Relaxed surfaces of WC (Fm-3m)

Miller indices refer to the conventional cell with roughly a = 4.3 Å. A slab's termination, or an adsorbate's site, needn't be the most stable one. Unless it was free, the lattice is the bulk crystal's, which may come from another functional.

A (100) slab (7 C and 7 W atoms), relaxed in PBEsol with the first 6 atoms held:
14
Lattice="3.0725 0 0 0 3.0725 0 0 0 27.7756" pbc="T T F"
W 0 0 11.715
C 1.536 1.536 11.715
C 0 0 13.888
W 1.536 1.536 13.888
W 0 0 16.06
C 1.536 1.536 16.06
C 1.536 1.536 7.219
W 0 0 7.522
C 0 0 9.519
W 1.536 1.536 9.564
W 1.536 1.536 18.212
C 0 0 18.257
W 0 0 20.253
C 1.536 1.536 20.557

A (210) slab (15 C and 15 W atoms), relaxed in PBEsol with the first 10 atoms held:
30
Lattice="4.3452 0 0 -2.1726 4.8581 0 0 0 28.3426" pbc="T T F"
C 0 0 12.228
W 2.173 0 12.228
W 0 1.943 13.2
C 2.173 1.943 13.2
C 0 3.886 14.171
W 2.173 3.886 14.171
C 0 0.972 15.143
W 2.173 0.972 15.143
W 0 2.915 16.115
C 2.173 2.915 16.115
C 0 4.767 7.318
W 2.173 4.813 7.622
C 0 1.844 8.111
W 2.173 1.683 8.457
W 0 3.54 9.157
C 2.173 3.809 9.307
C 2.173 0.813 10.249
W 0 0.987 10.32
W 2.173 2.842 11.227
C 0 2.924 11.237
W 0 0.073 17.116
C 0 4.849 17.106
W 2.173 1.928 18.023
C 0 2.102 18.094
C 2.173 3.964 19.035
W 0 4.233 19.186
W 0 1.232 19.886
C 2.173 1.071 20.232
W 2.173 2.96 20.721
C 0 3.006 21.025

A (110) slab (20 C and 20 W atoms), relaxed in PBEsol with the first 20 atoms held:
40
Lattice="4.3452 0 0 0 6.145 0 0 0 30.1026" pbc="T T F"
C 0 1.536 11.979
W 2.173 1.536 11.979
C 0 4.609 11.979
W 2.173 4.609 11.979
W 0 0 13.515
C 2.173 0 13.515
W 0 3.073 13.515
C 2.173 3.073 13.515
C 0 1.536 15.051
W 2.173 1.536 15.051
C 0 4.609 15.051
W 2.173 4.609 15.051
W 0 0 16.588
C 2.173 0 16.588
W 0 3.073 16.588
C 2.173 3.073 16.588
C 0 1.536 18.124
W 2.173 1.536 18.124
C 0 4.609 18.124
W 2.173 4.609 18.124
C 2.173 0 7.371
W 0 0 7.678
C 0 1.602 8.822
C 0 4.544 8.822
W 2.173 1.471 8.997
W 2.173 4.674 8.997
W 0 3.073 10.277
C 2.173 0 10.437
C 2.173 3.073 10.447
W 0 0 10.461
W 0 0 19.642
C 2.173 0 19.665
C 2.173 3.073 19.656
W 0 3.073 19.826
W 2.173 1.471 21.105
W 2.173 4.674 21.105
C 0 1.602 21.281
C 0 4.544 21.281
W 0 0 22.425
C 2.173 0 22.732
